Relaxed structures from a DFT study of the As vacancy at the As core of the 90° Shockley partial in GaAs (F-43m)

They can include metastable forms and reference structures, such as a clean host or a free molecule. Learned potentials proposed many of the starting structures, and made any amorphous part.

The defect in the dipole's cell (As287Ga288, charge +1), relaxed in r2SCAN:
575
Lattice="19.6274 -19.6999 0.0151 21.968 19.6999 -0.0305 0 0 16.0337" pbc="T T T"
Ga 22.722 -15.996 0.009
As 15.68 -13.53 0.009
As 22.623 -13.539 0.007
Ga 18.003 -12.709 0.011
As 10.983 -10.248 0.019
As 17.97 -10.249 0.007
Ga 20.292 -9.435 0.005
As 20.326 -6.976 0.005
As 27.201 -6.99 -0.002
Ga 22.643 -6.156 0.002
Ga 29.505 -6.203 0.017
Ga 8.608 -6.107 0.016
Ga 15.708 -6.139 0
As 8.505 -3.654 0.015
As 22.764 -3.694 0
As 29.561 -3.744 0.011
Ga 3.806 -2.86 0.009
Ga 18.191 -2.873 0
As 18.532 -0.428 -0.001
Ga 1.102 0.419 0.019
As 35.443 2.829 0.002
As 21.136 2.863 -0.009
As 14.355 2.999 -0.01
Ga 16.635 3.749 -0.005
Ga 23.467 3.677 -0.005
Ga 37.757 3.713 -0.013
As 30.608 6.106 0.027
As 16.702 6.184 0.008
Ga 25.939 6.962 0.023
Ga 32.946 6.963 -0.002
As 19.057 9.446 0.047
Ga 14.419 10.205 0.019
Ga 28.304 10.278 0.012
As 21.279 12.683 0.037
As 28.251 12.736 -0.011
Ga 16.685 13.463 0
As 23.468 16.007 -0.021
Ga 18.841 16.807 -0.026
As 3.443 -0.413 0.077
Ga 7.907 0.399 0.057
Ga 30.591 3.619 0.085
As 14.401 12.644 0.068
Ga 31.871 -3.017 0.214
Ga 13.886 0.616 0.267
Ga 21.377 10.223 0.445
As 32.428 -0.627 0.723
Ga 11.642 0.608 1.302
As 34.721 -0.614 1.741
Ga 12.187 -6.045 1.943
As 12.243 -3.565 1.851
As 28.791 -0.475 1.948
Ga 24.326 0.413 1.931
As 10.966 2.929 1.895
Ga 8.702 7.009 1.944
As 16.98 -16.815 2.011
Ga 19.286 -15.984 2.015
As 19.17 -13.532 2.012
As 26.045 -13.507 1.988
Ga 14.475 -12.741 2.016
Ga 21.477 -12.715 2.009
As 14.468 -10.26 2.009
As 21.441 -10.26 2.007
As 28.306 -10.259 1.988
Ga 30.614 -9.51 2
Ga 9.833 -9.379 2.03
Ga 16.805 -9.432 2.014
Ga 23.743 -9.435 2.006
As 30.603 -7.082 2.007
As 16.842 -6.965 2.019
As 23.77 -6.982 2.005
As 9.834 -6.891 2.017
Ga 19.18 -6.155 2.012
Ga 26.074 -6.176 2
As 5.024 -3.654 2.026
As 19.306 -3.694 2.016
As 26.166 -3.717 1.998
Ga 35.103 -3.034 2.007
Ga 21.643 -2.865 2.001
Ga 28.47 -2.935 2.012
Ga 14.686 -2.811 1.978
As 21.972 -0.415 1.984
Ga 17.496 0.398 2.031
Ga 39.267 0.433 1.971
As 4.236 2.872 1.999
As 17.698 2.858 2.003
As 24.642 2.866 1.987
Ga 34.158 3.577 2.008
Ga 20.003 3.652 2.003
Ga 27.019 3.651 1.997
Ga 6.491 3.753 1.96
Ga 13.207 3.817 1.968
As 20.058 6.134 2.001
As 27.115 6.124 2.001
As 34.103 6.077 1.995
As 13.263 6.234 2.001
Ga 22.404 6.612 2.006
Ga 29.461 6.946 2.042
Ga 15.562 6.985 2.01
As 15.55 9.418 2.025
As 29.474 9.434 2.015
Ga 17.829 10.225 2.007
Ga 25.118 10.426 2.002
As 17.837 12.683 2.006
As 24.748 12.799 1.995
Ga 20.113 13.567 1.996
Ga 27.113 13.593 2.001
As 19.992 16.004 1.983
Ga 22.276 16.826 1.98
As 21.955 19.28 1.985
Ga 32.887 -6.304 2.114
Ga 7.353 -2.785 2.063
As 15.206 -0.401 2.059
Ga 4.644 0.425 2.065
As 31.709 2.772 2.139
As 32.853 -3.873 2.239
As 7.028 -0.335 2.202
Ga 31.035 0.396 2.454
Ga 21.375 10.204 3.54
As 11.755 -0.359 3.632
Ga 11.198 -2.747 3.913
As 38.07 -0.424 3.916
Ga 27.647 0.401 3.904
Ga 35.687 0.418 3.88
Ga 9.856 3.8 3.924
As 9.844 6.232 3.941
As 20.438 -16.822 4.018
Ga 22.731 -15.994 4.021
As 15.676 -13.541 4.016
As 22.619 -13.544 4.014
Ga 18.001 -12.718 4.015
Ga 24.91 -12.723 4.007
As 10.984 -10.258 4.029
As 17.972 -10.259 4.014
As 24.866 -10.276 4.008
Ga 27.161 -9.479 3.998
Ga 13.31 -9.383 4.006
Ga 20.293 -9.442 4.011
As 20.329 -6.985 4.01
As 27.158 -7.044 4.006
As 13.326 -6.896 3.984
Ga 29.467 -6.336 4.012
Ga 22.642 -6.157 4.007
Ga 15.685 -6.109 4.021
Ga 8.687 -5.991 4.028
As 29.459 -3.919 4.001
As 36.233 -3.768 4.03
As 22.761 -3.7 4.003
As 15.779 -3.643 4.03
As 8.703 -3.487 4.032
Ga 3.781 -2.872 4.024
Ga 18.161 -2.854 4.018
Ga 25.074 -2.879 3.999
As 3.44 -0.42 4.018
As 25.347 -0.423 3.975
Ga 1.123 0.425 3.996
Ga 14.053 0.395 4.048
Ga 20.869 0.407 4.023
As 28.152 2.826 4.029
As 14.282 2.869 3.956
As 21.149 2.864 4.007
As 35.414 2.86 3.997
As 7.572 2.998 3.989
Ga 16.574 3.681 4.005
Ga 23.482 3.67 3.995
Ga 37.754 3.701 3.979
As 16.673 6.137 4.008
As 23.612 6.168 4.034
Ga 32.948 6.949 4.01
Ga 12.132 7.016 4.003
Ga 18.959 6.981 4.029
Ga 25.955 6.974 3.983
As 12.123 9.442 4.012
As 19.051 9.421 3.958
As 25.978 9.449 4.034
Ga 14.429 10.195 4.043
Ga 28.336 10.32 4.012
As 21.271 12.667 3.952
As 28.313 12.797 4.005
Ga 16.685 13.481 4.007
Ga 23.542 13.544 4.022
As 23.451 15.994 3.985
Ga 18.843 16.826 3.985
As 18.522 -0.41 4.075
Ga 30.575 3.61 4.135
As 30.602 6.099 4.078
As 14.42 12.623 4.078
Ga 31.668 -3.045 4.243
Ga 8.069 0.609 4.29
As 31.154 -0.639 4.772
Ga 10.308 0.599 5.328
As 28.851 -0.622 5.764
As 22.422 9.469 5.807
As 34.775 -0.481 5.927
Ga 39.246 0.422 5.929
As 10.94 2.923 5.905
As 16.958 -16.823 6.018
Ga 19.272 -15.995 6.021
As 19.161 -13.54 6.022
As 26.044 -13.504 6.025
Ga 14.511 -12.7 6.02
Ga 21.47 -12.724 6.021
As 21.433 -10.268 6.019
As 28.309 -10.261 6.004
As 14.485 -10.232 6.008
Ga 30.609 -9.485 6.033
Ga 9.823 -9.385 6.031
Ga 16.819 -9.423 6.016
Ga 23.735 -9.445 6.011
As 30.604 -7.055 6.04
As 16.856 -6.964 6.01
As 23.756 -6.995 6.014
As 9.83 -6.896 6.031
Ga 19.19 -6.154 6.013
Ga 26.06 -6.204 6.012
Ga 12.18 -6.048 6.008
As 26.127 -3.755 6.013
As 4.999 -3.694 6.015
As 19.317 -3.698 6.009
As 12.23 -3.562 6.006
Ga 28.426 -3.028 5.987
Ga 21.652 -2.868 6.01
Ga 35.077 -2.946 6.017
Ga 7.307 -2.806 6.015
As 21.987 -0.419 6.019
Ga 24.302 0.436 5.997
As 4.233 2.878 6.013
As 17.692 2.863 6.011
As 24.619 2.889 6.015
Ga 13.23 3.712 5.97
Ga 20.005 3.685 6.008
Ga 26.977 3.702 6
Ga 34.235 3.692 6.04
Ga 6.498 3.755 6.019
As 20.118 6.145 6.007
As 13.256 6.162 5.989
As 27.073 6.166 6.017
As 34.155 6.155 6.015
Ga 8.708 7 5.963
Ga 15.551 6.958 6.017
Ga 22.407 7.026 6.008
Ga 29.422 6.976 6.049
As 15.601 9.399 6.022
As 29.456 9.453 6.031
Ga 17.906 10.223 5.987
Ga 24.73 10.265 6.009
As 17.84 12.663 5.998
As 24.749 12.721 5.998
Ga 20.123 13.495 5.979
Ga 27.064 13.556 6.001
As 20.011 15.965 5.975
Ga 22.282 16.828 5.99
As 21.97 19.286 5.964
Ga 32.899 -6.292 6.092
Ga 14.643 -2.781 6.056
As 6.748 -0.399 6.095
Ga 4.468 0.416 6.055
Ga 17.323 0.416 6.072
As 32.866 -3.858 6.174
As 14.931 -0.331 6.197
As 31.907 2.826 6.156
Ga 32.549 0.441 6.463
As 10.197 -0.386 7.637
Ga 10.816 -2.771 7.913
As 25.503 -0.413 7.941
Ga 27.897 0.422 7.897
Ga 35.932 0.386 7.882
Ga 9.873 3.771 7.925
Ga 21.325 10.263 7.932
As 20.43 -16.826 8.027
Ga 22.722 -15.996 8.027
As 15.679 -13.531 8.028
As 22.624 -13.54 8.024
Ga 18.003 -12.709 8.029
Ga 24.906 -12.68 8.017
As 10.976 -10.248 8.042
As 17.97 -10.249 8.026
As 24.881 -10.236 8.018
Ga 13.314 -9.412 8.016
Ga 20.291 -9.435 8.023
Ga 27.185 -9.439 8.008
As 20.325 -6.976 8.023
As 27.202 -6.989 8.018
As 13.355 -6.94 7.991
Ga 22.642 -6.154 8.02
Ga 29.506 -6.203 8.036
Ga 8.595 -6.109 8.035
Ga 15.706 -6.139 8.017
As 36.23 -3.8 8.001
As 8.503 -3.655 8.034
As 15.832 -3.683 8.012
As 22.764 -3.692 8.018
As 29.562 -3.744 8.031
Ga 3.808 -2.86 8.032
Ga 18.191 -2.87 8.017
Ga 25.081 -2.86 8.01
As 18.533 -0.424 8.017
As 38.227 -0.448 7.963
Ga 1.102 0.416 8.038
Ga 20.851 0.421 8.001
As 35.445 2.824 8.021
As 7.63 2.88 7.999
As 21.137 2.872 8.013
As 28.18 2.864 7.985
As 14.358 2.999 8.006
Ga 16.638 3.749 8.017
Ga 23.457 3.726 8.008
Ga 37.756 3.712 8.006
As 9.842 6.205 7.961
As 16.709 6.183 8.02
As 23.567 6.186 8.006
Ga 12.14 6.978 7.992
Ga 18.999 6.989 8.014
Ga 25.898 6.988 8.02
Ga 32.937 6.963 8.018
As 12.149 9.409 7.999
As 19.034 9.433 8.005
As 25.924 9.446 8.007
Ga 14.451 10.2 8.034
Ga 28.255 10.272 8.026
As 21.285 12.714 7.994
As 28.243 12.733 8.012
Ga 16.692 13.458 8.003
Ga 23.582 13.55 8.005
As 23.472 16.002 7.993
Ga 18.855 16.782 7.989
As 3.444 -0.412 8.094
Ga 7.907 0.4 8.075
Ga 30.583 3.624 8.104
As 30.596 6.111 8.05
As 14.409 12.639 8.082
Ga 31.872 -3.019 8.234
Ga 13.887 0.617 8.286
As 32.43 -0.629 8.744
Ga 11.643 0.609 9.319
As 34.725 -0.621 9.758
As 12.241 -3.566 9.868
Ga 24.319 0.439 9.949
As 10.97 2.931 9.911
As 16.98 -16.821 10.028
Ga 19.285 -15.987 10.032
As 19.17 -13.534 10.029
As 26.047 -13.506 10.005
Ga 14.472 -12.741 10.033
Ga 21.477 -12.716 10.026
As 14.465 -10.26 10.026
As 21.44 -10.261 10.024
As 28.317 -10.258 10.005
Ga 30.63 -9.512 10.017
Ga 9.807 -9.381 10.047
Ga 16.802 -9.432 10.031
Ga 23.742 -9.435 10.023
As 30.611 -7.084 10.024
As 16.841 -6.964 10.036
As 23.77 -6.981 10.022
As 9.826 -6.892 10.033
Ga 19.179 -6.153 10.029
Ga 26.073 -6.173 10.017
Ga 12.18 -6.046 9.96
As 5.023 -3.664 10.043
As 19.306 -3.692 10.033
As 26.165 -3.713 10.014
Ga 35.11 -3.041 10.023
Ga 21.642 -2.858 10.018
Ga 28.469 -2.93 10.029
Ga 14.686 -2.809 9.995
As 28.789 -0.471 9.964
As 21.97 -0.407 10.001
Ga 17.499 0.409 10.048
Ga 39.269 0.425 9.987
As 4.238 2.873 10.015
As 17.714 2.867 10.02
As 24.625 2.893 10.004
Ga 34.156 3.575 10.025
Ga 20.013 3.701 10.02
Ga 27 3.679 10.015
Ga 6.493 3.754 9.976
Ga 13.212 3.819 9.985
As 27.077 6.149 10.018
As 34.099 6.076 10.012
As 13.271 6.237 10.017
As 20.126 6.156 10.019
Ga 8.705 7.01 9.961
Ga 15.575 6.982 10.026
Ga 22.426 7.007 10.02
As 15.597 9.417 10.041
As 29.445 9.439 10.032
As 22.453 9.46 10.017
Ga 17.888 10.239 10.023
Ga 24.767 10.276 10.018
As 17.836 12.683 10.022
As 24.757 12.736 10.012
Ga 20.12 13.51 10.012
Ga 27.074 13.578 10.018
As 20.009 15.965 9.999
Ga 22.283 16.817 9.997
As 21.955 19.271 10.002
Ga 32.896 -6.309 10.131
Ga 7.345 -2.787 10.08
As 15.21 -0.399 10.076
Ga 4.646 0.426 10.082
Ga 29.427 6.953 10.058
As 7.029 -0.336 10.219
As 31.705 2.775 10.155
As 32.858 -3.876 10.256
Ga 31.034 0.399 10.47
As 11.755 -0.359 11.649
Ga 11.194 -2.747 11.929
As 38.077 -0.44 11.932
Ga 27.644 0.41 11.918
Ga 35.694 0.411 11.896
Ga 9.858 3.801 11.94
As 20.439 -16.824 12.034
Ga 22.731 -15.995 12.037
As 15.676 -13.542 12.03
As 22.619 -13.545 12.031
Ga 18.001 -12.718 12.03
Ga 24.911 -12.723 12.023
As 10.976 -10.258 12.041
As 17.972 -10.259 12.029
As 24.868 -10.276 12.023
Ga 27.163 -9.479 12.011
Ga 13.304 -9.383 12.021
Ga 20.292 -9.442 12.027
As 20.329 -6.984 12.026
As 27.16 -7.044 12.02
As 13.324 -6.896 11.999
Ga 29.469 -6.336 12.026
Ga 22.641 -6.155 12.023
Ga 15.683 -6.108 12.037
Ga 8.674 -5.994 12.043
As 29.46 -3.919 12.015
As 36.239 -3.773 12.049
As 22.76 -3.698 12.018
As 15.779 -3.642 12.046
As 8.7 -3.489 12.047
Ga 3.782 -2.872 12.034
Ga 18.161 -2.85 12.034
Ga 25.072 -2.872 12.014
As 3.441 -0.42 12.034
As 25.344 -0.414 11.987
Ga 1.123 0.422 12.011
Ga 20.869 0.419 12.038
As 28.144 2.836 12.04
As 14.283 2.868 11.973
As 21.15 2.873 12.019
As 35.415 2.856 12.012
As 7.574 2.999 12.005
Ga 16.576 3.681 12.017
Ga 23.471 3.721 12.015
Ga 37.754 3.7 11.993
As 16.679 6.136 12.029
As 9.847 6.233 11.958
As 23.581 6.188 12.027
Ga 32.939 6.949 12.025
Ga 12.137 7.016 12.019
Ga 18.975 6.959 12.021
Ga 25.912 7 12.019
As 12.144 9.443 12.028
As 19.02 9.409 12.035
As 25.945 9.467 12.027
Ga 28.283 10.313 12.029
As 21.275 12.701 12.029
As 28.303 12.793 12.015
Ga 16.692 13.477 12.037
Ga 23.57 13.539 12.012
As 23.454 15.99 12.004
Ga 18.857 16.803 12.002
As 18.523 -0.406 12.091
Ga 14.054 0.395 12.063
Ga 30.567 3.615 12.149
As 30.591 6.103 12.088
Ga 14.459 10.19 12.06
Ga 21.312 10.249 12.098
As 14.427 12.619 12.097
Ga 31.67 -3.046 12.257
Ga 8.069 0.61 12.304
As 31.153 -0.639 12.786
Ga 10.308 0.6 13.343
As 28.849 -0.623 13.775
As 34.775 -0.481 13.943
Ga 39.247 0.422 13.942
As 10.939 2.923 13.922
As 16.958 -16.823 14.031
Ga 19.272 -15.995 14.036
As 19.161 -13.54 14.038
As 26.044 -13.505 14.041
Ga 14.511 -12.7 14.034
Ga 21.47 -12.724 14.036
As 21.433 -10.268 14.034
As 28.309 -10.261 14.016
As 14.485 -10.233 14.021
Ga 30.609 -9.485 14.042
Ga 9.821 -9.385 14.047
Ga 16.818 -9.423 14.031
Ga 23.735 -9.445 14.025
As 16.856 -6.964 14.026
As 23.756 -6.995 14.029
As 9.83 -6.897 14.043
Ga 19.19 -6.154 14.029
Ga 26.06 -6.204 14.026
Ga 12.18 -6.048 14.024
As 26.127 -3.756 14.025
As 4.998 -3.694 14.031
As 19.317 -3.698 14.024
As 12.23 -3.562 14.022
Ga 28.426 -3.029 14.001
Ga 21.652 -2.868 14.025
Ga 35.077 -2.946 14.034
Ga 7.307 -2.806 14.029
As 21.987 -0.419 14.032
Ga 24.302 0.436 14.015
As 4.233 2.877 14.03
As 17.692 2.863 14.028
As 24.619 2.889 14.019
Ga 13.229 3.712 13.985
Ga 20.005 3.685 14.017
Ga 26.976 3.702 14.021
Ga 6.498 3.755 14.035
As 20.118 6.145 14.026
As 13.255 6.162 14.007
As 27.072 6.167 14.029
As 34.155 6.155 14.025
Ga 8.708 7 13.978
Ga 15.551 6.958 14.034
Ga 22.406 7.025 14.019
As 29.454 9.452 14.032
Ga 17.902 10.224 14.048
Ga 24.729 10.266 14.018
As 17.839 12.664 14.036
As 24.748 12.722 14.016
Ga 20.122 13.497 14.04
Ga 27.063 13.556 14.009
As 20.01 15.967 14.018
Ga 22.282 16.829 14.005
As 21.97 19.286 13.981
As 30.604 -7.055 14.053
Ga 32.899 -6.292 14.108
Ga 14.643 -2.781 14.073
As 6.748 -0.399 14.11
Ga 4.468 0.416 14.071
Ga 17.322 0.416 14.087
Ga 34.235 3.692 14.053
Ga 29.422 6.975 14.067
As 15.599 9.399 14.068
As 32.866 -3.858 14.188
As 14.93 -0.331 14.213
As 31.907 2.826 14.167
As 22.42 9.469 14.22
Ga 32.549 0.442 14.476
As 10.197 -0.387 15.653
Ga 10.819 -2.771 15.929
Ga 27.902 0.413 15.911
Ga 35.926 0.393 15.898
Ga 9.871 3.77 15.942
As 20.429 -16.823 16.043
Ga 24.906 -12.68 16.033
As 24.88 -10.236 16.032
Ga 13.32 -9.412 16.03
Ga 27.184 -9.439 16.02
As 13.357 -6.94 16.006
As 36.224 -3.795 16.021
As 15.832 -3.684 16.028
Ga 25.083 -2.867 16.025
As 25.507 -0.422 15.953
As 38.222 -0.431 15.979
Ga 20.852 0.408 16.016
As 7.628 2.878 16.015
As 28.189 2.854 15.996
As 9.838 6.203 15.978
As 23.597 6.168 16.001
Ga 12.134 6.978 16.008
Ga 18.983 7.011 16.007
As 12.128 9.409 16.016
As 25.95 9.428 16.003
Ga 23.552 13.556 15.996
